Relaxed structures from a DFT study of HCl adsorbed on hydroxylated wurtzite ZnO(10-10), with 3.0 terminal OH, 3.0 bridging OH and 3.0 H2O per nm²

They can include metastable forms and reference structures, such as a clean host or a free molecule. Learned potentials proposed many of the starting structures, and made any amorphous part.

A slab (ClH33O80Zn64), relaxed in r2SCAN+rVV10 with the first 88 atoms held:
178
Lattice="12.9027 0 0 0 10.3924 0 0 0 31" pbc="T T F"
H 1.854 4.167 5.003
H 8.318 4.17 5.008
H 1.847 9.373 5
H 8.319 9.37 5.009
H 6.069 4.037 5.57
H 12.515 4.037 5.569
H 6.075 9.238 5.571
H 12.517 9.236 5.568
O 1.286 4.003 5.761
O 5.088 4.026 5.765
O 7.744 4.007 5.762
O 11.533 4.026 5.764
O 1.282 9.206 5.76
O 5.092 9.226 5.764
O 7.747 9.205 5.763
O 11.533 9.224 5.76
H 4.942 3.122 6.176
H 11.389 3.121 6.174
H 4.946 8.321 6.171
H 11.388 8.32 6.169
H 1.544 2.453 6.562
H 7.999 2.456 6.565
H 1.546 7.647 6.561
H 8.002 7.651 6.565
O 4.84 1.925 7.349
O 11.291 1.925 7.347
Zn 1.596 5.087 7.326
Zn 8.048 5.091 7.327
O 4.841 7.121 7.347
O 11.292 7.121 7.347
Zn 1.595 10.286 7.326
Zn 8.048 10.287 7.33
Zn 4.858 0.016 7.388
Zn 11.307 0.016 7.384
O 1.598 1.899 7.387
O 8.049 1.902 7.389
Zn 4.857 5.213 7.388
Zn 11.308 5.212 7.388
O 1.599 7.095 7.386
O 8.051 7.097 7.39
Zn 3.285 2.573 8.286
Zn 6.37 2.577 8.334
Zn 9.738 2.574 8.288
Zn 12.822 2.575 8.333
O 3.223 4.545 8.29
O 9.675 4.546 8.292
Zn 3.287 7.769 8.285
Zn 6.372 7.772 8.333
Zn 9.739 7.77 8.288
Zn 12.823 7.772 8.332
O 3.223 9.742 8.289
O 9.676 9.742 8.292
O 0.008 4.541 8.365
O 6.46 4.542 8.366
O 0.007 9.737 8.365
O 6.46 9.737 8.367
O 3.217 1.942 10.145
O 9.669 1.943 10.146
O 3.217 7.139 10.144
O 9.669 7.139 10.147
O 0 1.941 10.18
O 6.451 1.942 10.181
Zn 0.002 5.164 10.217
Zn 3.221 5.161 10.169
Zn 6.453 5.164 10.218
Zn 9.673 5.161 10.171
O 0 7.138 10.18
O 6.451 7.138 10.181
Zn 0.001 10.359 10.217
Zn 3.221 10.357 10.169
Zn 6.452 10.36 10.218
Zn 9.673 10.357 10.171
Zn 1.617 2.58 11.08
Zn 4.825 2.575 11.082
Zn 8.068 2.58 11.08
Zn 11.278 2.576 11.082
O 1.624 4.546 11.136
O 4.824 4.545 11.131
O 8.075 4.546 11.136
O 11.277 4.545 11.132
Zn 1.617 7.777 11.079
Zn 4.826 7.771 11.081
Zn 8.068 7.777 11.08
Zn 11.279 7.772 11.082
O 1.623 9.742 11.136
O 4.824 9.74 11.131
O 8.075 9.743 11.136
O 11.276 9.74 11.132
O 1.586 7.16 12.946
O 4.833 7.153 12.948
O 1.599 1.962 12.95
O 4.842 1.961 12.954
O 8.059 1.964 12.954
O 11.291 1.957 12.953
Zn 1.615 5.192 12.982
Zn 4.845 5.181 12.983
Zn 8.065 5.19 12.991
Zn 11.29 5.187 12.986
O 8.067 7.16 12.96
O 11.276 7.161 12.975
Zn 1.603 10.389 12.988
Zn 4.837 10.383 12.981
Zn 8.073 10.385 12.993
Zn 11.284 10.376 12.987
Zn 3.216 2.582 13.875
Zn 6.452 2.584 13.905
Zn 9.676 2.604 13.876
Zn 12.898 2.57 13.917
O 0.009 4.548 13.902
O 3.224 4.554 13.896
O 6.457 4.56 13.925
O 9.675 4.58 13.927
Zn 3.205 7.787 13.857
Zn 6.447 7.779 13.88
Zn 9.665 7.759 13.939
Zn 12.895 7.786 13.915
O 9.676 9.731 13.915
O -0.001 9.761 13.929
O 3.218 9.757 13.901
O 6.454 9.754 13.911
Zn 3.288 0.011 15.746
O 3.211 1.973 15.726
O 9.692 1.962 15.711
Zn 3.302 5.183 15.739
Zn 12.874 5.192 15.745
O 3.189 7.145 15.697
O 6.429 7.146 15.749
Zn 6.366 0.012 15.764
Zn 9.778 0.005 15.752
O 0.002 1.959 15.793
O 6.431 1.976 15.78
Zn 6.396 5.172 15.793
Zn 9.742 5.18 15.798
O 9.614 7.159 15.843
O 12.898 7.164 15.786
Zn 12.835 10.379 15.795
Zn 4.787 7.841 16.609
O 8.069 9.775 16.649
Zn 8.081 2.464 16.734
Zn 4.814 2.643 16.714
Zn 11.279 2.636 16.718
O 1.629 4.516 16.691
O 8.065 4.473 16.667
O 11.327 4.543 16.69
O 4.832 4.556 16.741
Zn 8 7.785 16.719
O 1.622 9.706 16.694
O 4.827 9.738 16.709
O 11.291 9.719 16.744
Zn 1.618 2.509 16.768
Zn 1.617 7.698 16.767
Zn 11.28 7.816 16.753
H 1.698 5.076 17.51
H 1.671 10.261 17.519
H 8.106 10.299 17.498
H 8.208 4.733 17.624
H 11.424 5.644 17.801
H 4.733 0.551 17.925
H 11.19 0.554 17.939
H 4.771 5.742 17.857
O 1.927 1.417 18.323
O 8.403 1.41 18.305
O 4.575 1.453 18.321
O 11.039 1.461 18.326
O 11.416 6.537 18.301
O 2.024 6.632 18.318
O 4.665 6.659 18.277
H 3.591 1.457 18.514
H 10.048 1.476 18.504
H 3.69 6.689 18.52
O 7.41 7.49 18.609
H 6.465 7.271 18.711
H 10.641 6.405 18.888
H 7.906 6.722 19.032
H 1.367 1.581 19.087
H 7.917 1.665 19.094
H 1.437 6.752 19.07
Cl 8.914 5.142 19.435

A slab (ClH33O80Zn64), relaxed in r2SCAN+rVV10 with the first 88 atoms held:
178
Lattice="12.9027 0 0 0 10.3924 0 0 0 31" pbc="T T F"
H 1.854 4.167 5.003
H 8.318 4.17 5.008
H 1.847 9.373 5
H 8.319 9.37 5.009
H 6.069 4.037 5.57
H 12.515 4.037 5.569
H 6.075 9.238 5.571
H 12.517 9.236 5.568
O 1.286 4.003 5.761
O 5.088 4.026 5.765
O 7.744 4.007 5.762
O 11.533 4.026 5.764
O 1.282 9.206 5.76
O 5.092 9.226 5.764
O 7.747 9.205 5.763
O 11.533 9.224 5.76
H 4.942 3.122 6.176
H 11.389 3.121 6.174
H 4.946 8.321 6.171
H 11.388 8.32 6.169
H 1.544 2.453 6.562
H 7.999 2.456 6.565
H 1.546 7.647 6.561
H 8.002 7.651 6.565
O 4.84 1.925 7.349
O 11.291 1.925 7.347
Zn 1.596 5.087 7.326
Zn 8.048 5.091 7.327
O 4.841 7.121 7.347
O 11.292 7.121 7.347
Zn 1.595 10.286 7.326
Zn 8.048 10.287 7.33
Zn 4.858 0.016 7.388
Zn 11.307 0.016 7.384
O 1.598 1.899 7.387
O 8.049 1.902 7.389
Zn 4.857 5.213 7.388
Zn 11.308 5.212 7.388
O 1.599 7.095 7.386
O 8.051 7.097 7.39
Zn 3.285 2.573 8.286
Zn 6.37 2.577 8.334
Zn 9.738 2.574 8.288
Zn 12.822 2.575 8.333
O 3.223 4.545 8.29
O 9.675 4.546 8.292
Zn 3.287 7.769 8.285
Zn 6.372 7.772 8.333
Zn 9.739 7.77 8.288
Zn 12.823 7.772 8.332
O 3.223 9.742 8.289
O 9.676 9.742 8.292
O 0.008 4.541 8.365
O 6.46 4.542 8.366
O 0.007 9.737 8.365
O 6.46 9.737 8.367
O 3.217 1.942 10.145
O 9.669 1.943 10.146
O 3.217 7.139 10.144
O 9.669 7.139 10.147
O 0 1.941 10.18
O 6.451 1.942 10.181
Zn 0.002 5.164 10.217
Zn 3.221 5.161 10.169
Zn 6.453 5.164 10.218
Zn 9.673 5.161 10.171
O 0 7.138 10.18
O 6.451 7.138 10.181
Zn 0.001 10.359 10.217
Zn 3.221 10.357 10.169
Zn 6.452 10.36 10.218
Zn 9.673 10.357 10.171
Zn 1.617 2.58 11.08
Zn 4.825 2.575 11.082
Zn 8.068 2.58 11.08
Zn 11.278 2.576 11.082
O 1.624 4.546 11.136
O 4.824 4.545 11.131
O 8.075 4.546 11.136
O 11.277 4.545 11.132
Zn 1.617 7.777 11.079
Zn 4.826 7.771 11.081
Zn 8.068 7.777 11.08
Zn 11.279 7.772 11.082
O 1.623 9.742 11.136
O 4.824 9.74 11.131
O 8.075 9.743 11.136
O 11.276 9.74 11.132
O 8.053 7.161 12.949
O 1.604 1.962 12.955
O 4.842 1.962 12.965
O 8.04 1.963 12.958
O 11.29 1.958 12.952
Zn 1.6 5.194 12.984
Zn 4.842 5.182 12.985
Zn 8.066 5.192 12.986
Zn 11.288 5.187 12.985
O 1.595 7.163 12.951
O 4.84 7.158 12.959
O 11.291 7.159 12.956
Zn 1.608 10.387 12.986
Zn 4.838 10.385 12.98
Zn 8.07 10.388 12.986
Zn 11.293 10.378 12.986
Zn 3.218 2.585 13.887
Zn 6.447 2.581 13.935
Zn 9.667 2.586 13.878
Zn 12.896 2.583 13.908
O 0 4.559 13.923
O 3.215 4.553 13.887
O 6.459 4.553 13.915
O 9.672 4.558 13.904
Zn 3.212 7.782 13.871
Zn 6.455 7.774 13.906
Zn 9.669 7.782 13.888
Zn 12.895 7.776 13.919
O 0.008 9.754 13.925
O 3.226 9.758 13.919
O 6.449 9.755 13.922
O 9.676 9.755 13.905
Zn 3.214 0.031 15.744
O 9.656 1.969 15.72
Zn 3.274 5.182 15.731
O 9.653 7.146 15.726
O 3.183 7.156 15.717
Zn 6.464 0.013 15.755
Zn 9.771 0.011 15.757
O 3.21 1.97 15.751
O 6.428 1.964 15.83
O 12.891 1.958 15.776
Zn 6.413 5.175 15.775
Zn 9.745 5.184 15.758
Zn 12.822 5.19 15.784
O 6.465 7.156 15.778
O 12.89 7.161 15.792
Zn 12.827 10.38 15.785
O 4.819 9.653 16.628
Zn 11.262 2.627 16.71
Zn 4.808 2.652 16.74
O 1.609 4.517 16.689
O 8.07 4.505 16.705
O 11.283 4.534 16.729
O 4.832 4.567 16.674
Zn 4.82 7.664 16.685
Zn 11.252 7.819 16.71
O 1.614 9.706 16.713
O 8.09 9.697 16.654
O 11.292 9.725 16.73
Zn 1.589 2.523 16.762
Zn 8.078 2.5 16.809
Zn 1.6 7.697 16.778
Zn 8.075 7.706 16.793
H 1.658 5.078 17.513
H 8.111 5.065 17.529
H 8.134 10.22 17.5
H 1.642 10.278 17.533
H 5.037 9.864 17.594
H 11.228 0.552 17.938
H 4.699 5.67 17.926
H 11.173 5.734 17.928
O 1.841 1.409 18.314
O 8.5 1.417 18.314
O 11.086 1.457 18.332
O 1.907 6.595 18.321
O 4.561 6.579 18.33
O 8.37 6.603 18.329
O 11.02 6.638 18.326
H 10.095 1.458 18.539
H 3.583 6.608 18.536
H 10.035 6.645 18.521
H 3.412 1.741 18.622
O 4.377 2.017 18.567
H 4.917 1.263 18.921
H 7.832 1.276 18.997
H 1.233 1.554 19.045
H 1.352 6.754 19.089
H 7.823 6.823 19.09
Cl 5.995 9.968 19.245

A slab (ClH33O80Zn64), relaxed in r2SCAN+rVV10 with the first 88 atoms held:
178
Lattice="12.9027 0 0 0 10.3924 0 0 0 31" pbc="T T F"
H 1.854 4.167 5.003
H 8.318 4.17 5.008
H 1.847 9.373 5
H 8.319 9.37 5.009
H 6.069 4.037 5.57
H 12.515 4.037 5.569
H 6.075 9.238 5.571
H 12.517 9.236 5.568
O 1.286 4.003 5.761
O 5.088 4.026 5.765
O 7.744 4.007 5.762
O 11.533 4.026 5.764
O 1.282 9.206 5.76
O 5.092 9.226 5.764
O 7.747 9.205 5.763
O 11.533 9.224 5.76
H 4.942 3.122 6.176
H 11.389 3.121 6.174
H 4.946 8.321 6.171
H 11.388 8.32 6.169
H 1.544 2.453 6.562
H 7.999 2.456 6.565
H 1.546 7.647 6.561
H 8.002 7.651 6.565
O 4.84 1.925 7.349
O 11.291 1.925 7.347
Zn 1.596 5.087 7.326
Zn 8.048 5.091 7.327
O 4.841 7.121 7.347
O 11.292 7.121 7.347
Zn 1.595 10.286 7.326
Zn 8.048 10.287 7.33
Zn 4.858 0.016 7.388
Zn 11.307 0.016 7.384
O 1.598 1.899 7.387
O 8.049 1.902 7.389
Zn 4.857 5.213 7.388
Zn 11.308 5.212 7.388
O 1.599 7.095 7.386
O 8.051 7.097 7.39
Zn 3.285 2.573 8.286
Zn 6.37 2.577 8.334
Zn 9.738 2.574 8.288
Zn 12.822 2.575 8.333
O 3.223 4.545 8.29
O 9.675 4.546 8.292
Zn 3.287 7.769 8.285
Zn 6.372 7.772 8.333
Zn 9.739 7.77 8.288
Zn 12.823 7.772 8.332
O 3.223 9.742 8.289
O 9.676 9.742 8.292
O 0.008 4.541 8.365
O 6.46 4.542 8.366
O 0.007 9.737 8.365
O 6.46 9.737 8.367
O 3.217 1.942 10.145
O 9.669 1.943 10.146
O 3.217 7.139 10.144
O 9.669 7.139 10.147
O 0 1.941 10.18
O 6.451 1.942 10.181
Zn 0.002 5.164 10.217
Zn 3.221 5.161 10.169
Zn 6.453 5.164 10.218
Zn 9.673 5.161 10.171
O 0 7.138 10.18
O 6.451 7.138 10.181
Zn 0.001 10.359 10.217
Zn 3.221 10.357 10.169
Zn 6.452 10.36 10.218
Zn 9.673 10.357 10.171
Zn 1.617 2.58 11.08
Zn 4.825 2.575 11.082
Zn 8.068 2.58 11.08
Zn 11.278 2.576 11.082
O 1.624 4.546 11.136
O 4.824 4.545 11.131
O 8.075 4.546 11.136
O 11.277 4.545 11.132
Zn 1.617 7.777 11.079
Zn 4.826 7.771 11.081
Zn 8.068 7.777 11.08
Zn 11.279 7.772 11.082
O 1.623 9.742 11.136
O 4.824 9.74 11.131
O 8.075 9.743 11.136
O 11.276 9.74 11.132
O 1.597 1.96 12.951
O 4.84 1.957 12.954
O 8.048 1.963 12.951
O 11.299 1.963 12.959
Zn 1.607 5.19 12.99
Zn 4.837 5.183 12.984
Zn 8.056 5.191 12.987
Zn 11.297 5.182 12.986
O 1.595 7.16 12.952
O 4.839 7.155 12.955
O 8.048 7.16 12.952
O 11.296 7.155 12.957
Zn 1.607 10.383 12.991
Zn 4.835 10.377 12.985
Zn 8.058 10.387 12.987
Zn 11.298 10.383 12.983
Zn 0.006 2.581 13.922
Zn 3.216 2.582 13.878
Zn 6.445 2.579 13.911
Zn 9.667 2.589 13.864
O 0.003 4.559 13.935
O 3.219 4.555 13.902
O 6.452 4.556 13.923
O 9.671 4.56 13.901
Zn 3.214 7.777 13.88
Zn 6.445 7.776 13.913
Zn 9.669 7.778 13.87
Zn 12.901 7.775 13.921
O 3.219 9.75 13.906
O -0.001 9.754 13.937
O 6.453 9.753 13.922
O 9.675 9.751 13.896
O 3.21 1.957 15.72
O 9.656 1.952 15.71
Zn 9.749 5.209 15.744
O 3.203 7.149 15.724
O 9.663 7.173 15.724
Zn 9.748 10.379 15.736
O 0.002 1.96 15.803
O 6.449 1.961 15.788
Zn 3.293 5.184 15.752
Zn 6.377 5.186 15.782
Zn 12.838 5.192 15.798
O 6.443 7.158 15.788
O 12.892 7.168 15.802
Zn 3.296 10.386 15.756
Zn 6.376 10.381 15.779
Zn 12.844 10.379 15.797
Zn 11.261 2.647 16.647
Zn 8.068 2.519 16.739
Zn 4.812 2.627 16.701
O 1.617 4.506 16.693
O 4.832 4.535 16.728
O 8.07 4.52 16.684
O 11.274 4.546 16.72
Zn 4.808 7.82 16.7
Zn 11.265 7.836 16.712
O 1.618 9.704 16.702
O 4.834 9.727 16.724
O 8.069 9.709 16.686
Zn 1.629 2.505 16.789
Zn 1.621 7.7 16.775
Zn 8.064 7.698 16.757
O 11.278 9.755 16.755
H 1.666 5.053 17.523
H 8.12 5.073 17.51
H 8.117 10.249 17.513
H 1.681 10.263 17.527
H 4.763 0.541 17.915
H 11.154 0.504 17.865
H 4.731 5.732 17.913
H 11.191 5.748 17.947
O 1.989 1.385 18.312
O 4.61 1.444 18.318
O 8.414 1.449 18.317
O 10.965 1.418 18.282
O 1.933 6.605 18.325
O 4.584 6.636 18.32
O 8.376 6.619 18.321
O 11.029 6.656 18.332
H 3.617 1.442 18.494
H 9.95 1.436 18.451
H 3.602 6.644 18.518
H 10.046 6.657 18.523
H 1.488 1.648 19.093
H 7.892 1.632 19.102
H 1.361 6.743 19.085
H 7.802 6.774 19.076
H 11.871 2.231 19.311
Cl 12.648 3.111 19.963

A slab (ClH33O80Zn64), relaxed in r2SCAN+rVV10 with the first 88 atoms held:
178
Lattice="12.9027 0 0 0 10.3924 0 0 0 31" pbc="T T F"
H 1.854 4.167 5.003
H 8.318 4.17 5.008
H 1.847 9.373 5
H 8.319 9.37 5.009
H 6.069 4.037 5.57
H 12.515 4.037 5.569
H 6.075 9.238 5.571
H 12.517 9.236 5.568
O 1.286 4.003 5.761
O 5.088 4.026 5.765
O 7.744 4.007 5.762
O 11.533 4.026 5.764
O 1.282 9.206 5.76
O 5.092 9.226 5.764
O 7.747 9.205 5.763
O 11.533 9.224 5.76
H 4.942 3.122 6.176
H 11.389 3.121 6.174
H 4.946 8.321 6.171
H 11.388 8.32 6.169
H 1.544 2.453 6.562
H 7.999 2.456 6.565
H 1.546 7.647 6.561
H 8.002 7.651 6.565
O 4.84 1.925 7.349
O 11.291 1.925 7.347
Zn 1.596 5.087 7.326
Zn 8.048 5.091 7.327
O 4.841 7.121 7.347
O 11.292 7.121 7.347
Zn 1.595 10.286 7.326
Zn 8.048 10.287 7.33
Zn 4.858 0.016 7.388
Zn 11.307 0.016 7.384
O 1.598 1.899 7.387
O 8.049 1.902 7.389
Zn 4.857 5.213 7.388
Zn 11.308 5.212 7.388
O 1.599 7.095 7.386
O 8.051 7.097 7.39
Zn 3.285 2.573 8.286
Zn 6.37 2.577 8.334
Zn 9.738 2.574 8.288
Zn 12.822 2.575 8.333
O 3.223 4.545 8.29
O 9.675 4.546 8.292
Zn 3.287 7.769 8.285
Zn 6.372 7.772 8.333
Zn 9.739 7.77 8.288
Zn 12.823 7.772 8.332
O 3.223 9.742 8.289
O 9.676 9.742 8.292
O 0.008 4.541 8.365
O 6.46 4.542 8.366
O 0.007 9.737 8.365
O 6.46 9.737 8.367
O 3.217 1.942 10.145
O 9.669 1.943 10.146
O 3.217 7.139 10.144
O 9.669 7.139 10.147
O 0 1.941 10.18
O 6.451 1.942 10.181
Zn 0.002 5.164 10.217
Zn 3.221 5.161 10.169
Zn 6.453 5.164 10.218
Zn 9.673 5.161 10.171
O 0 7.138 10.18
O 6.451 7.138 10.181
Zn 0.001 10.359 10.217
Zn 3.221 10.357 10.169
Zn 6.452 10.36 10.218
Zn 9.673 10.357 10.171
Zn 1.617 2.58 11.08
Zn 4.825 2.575 11.082
Zn 8.068 2.58 11.08
Zn 11.278 2.576 11.082
O 1.624 4.546 11.136
O 4.824 4.545 11.131
O 8.075 4.546 11.136
O 11.277 4.545 11.132
Zn 1.617 7.777 11.079
Zn 4.826 7.771 11.081
Zn 8.068 7.777 11.08
Zn 11.279 7.772 11.082
O 1.623 9.742 11.136
O 4.824 9.74 11.131
O 8.075 9.743 11.136
O 11.276 9.74 11.132
O 1.602 7.161 12.948
O 1.589 1.962 12.957
O 4.839 1.958 12.952
O 8.056 1.962 12.956
O 11.294 1.962 12.964
Zn 1.615 5.192 12.986
Zn 4.836 5.186 12.985
Zn 8.051 5.194 12.985
Zn 11.294 5.182 12.986
O 4.84 7.158 12.955
O 8.047 7.163 12.951
O 11.292 7.158 12.959
Zn 1.618 10.387 12.986
Zn 4.842 10.378 12.985
Zn 8.06 10.387 12.986
Zn 11.29 10.385 12.981
Zn 3.215 2.586 13.878
Zn 6.444 2.582 13.907
Zn 9.67 2.585 13.887
Zn 12.899 2.58 13.935
O 0.008 4.553 13.915
O 3.221 4.557 13.904
O 6.451 4.559 13.923
O 9.666 4.553 13.887
Zn 0.004 7.774 13.907
Zn 3.217 7.781 13.888
Zn 6.443 7.776 13.918
Zn 9.664 7.782 13.872
O 3.224 9.754 13.905
O 6.46 9.753 13.924
O 9.678 9.758 13.92
O 12.901 9.755 13.923
Zn 9.666 0.03 15.745
O 3.205 1.969 15.72
Zn 9.725 5.182 15.731
O 3.203 7.145 15.725
O 9.635 7.156 15.718
Zn 0.014 0.012 15.757
Zn 3.321 0.01 15.756
O 6.44 1.958 15.775
O 9.661 1.97 15.751
O 12.879 1.963 15.83
Zn 3.295 5.183 15.759
Zn 6.37 5.189 15.784
Zn 12.865 5.174 15.775
O 0.015 7.155 15.779
O 6.439 7.16 15.791
Zn 6.377 10.38 15.784
O 11.271 9.652 16.629
Zn 4.811 2.626 16.709
Zn 11.26 2.651 16.741
O 1.62 4.504 16.705
O 4.832 4.533 16.73
O 8.06 4.517 16.689
O 11.283 4.566 16.673
Zn 11.272 7.663 16.687
Zn 4.801 7.819 16.709
O 1.641 9.696 16.656
O 4.841 9.725 16.729
O 8.065 9.706 16.713
Zn 1.627 2.499 16.81
Zn 8.04 2.523 16.762
Zn 1.625 7.705 16.794
Zn 8.051 7.697 16.778
H 1.661 5.064 17.529
H 8.109 5.078 17.513
H 1.687 10.22 17.501
H 8.092 10.279 17.533
H 11.488 9.866 17.595
H 4.777 0.549 17.938
H 4.724 5.735 17.927
H 11.149 5.666 17.925
O 2.046 1.415 18.313
O 8.291 1.408 18.313
O 4.635 1.455 18.331
O 1.922 6.601 18.329
O 4.571 6.639 18.326
O 8.356 6.594 18.321
O 11.011 6.575 18.33
H 3.645 1.455 18.538
H 3.586 6.646 18.521
H 10.033 6.604 18.536
H 9.864 1.74 18.622
O 10.828 2.017 18.568
H 11.369 1.264 18.922
H 1.379 1.277 18.997
H 7.684 1.553 19.044
H 1.379 6.82 19.093
H 7.8 6.753 19.088
Cl 12.443 9.97 19.246
